Relaxed crystal structures

Co2O3 (C2/m), no spin, relaxed in r2SCAN+U+rVV10:
{"group": "C2/m", "cell": {"a": 4.815, "b": 8.34, "c": 9.171, "beta": 100.19}, "sites": [["Co", "4g", 0, 0.3334, 0], ["Co", "4i", 0.7606, 0, 0.2613], ["Co", "8j", 0.7516, 0.3363, 0.2609], ["O", "4i", 0.4015, 0, 0.1259], ["O", "8j", 0.363, 0.3206, 0.1258], ["O", "4i", 0.1238, 0, 0.3663], ["O", "8j", 0.1208, 0.3332, 0.3592]]}

Co2O3 (C2/c), relaxed in r2SCAN+U+rVV10:
{"group": "C2/c", "cell": {"a": 7.913, "b": 7.913, "c": 13.867, "beta": 93.44}, "sites": [["O", "4a", 0, 0, 0], ["O", "4d", 0.75, 0.25, 0], ["O", "8f", 0.1256, 0.376, -0.0001], ["Co", "8f", 0.2903, 0.2788, 0.1025], ["Co", "8f", 0.0399, 0.5281, 0.1029], ["Co", "8f", 0.914, 0.1541, 0.1032], ["Co", "8f", 0.6651, 0.4051, 0.1023], ["O", "8f", 0.149, 0.1354, 0.1533], ["O", "8f", 0.899, 0.3842, 0.1539], ["O", "8f", 0.2752, 0.5073, 0.1535], ["O", "8f", 0.0264, 0.7582, 0.1522]]}
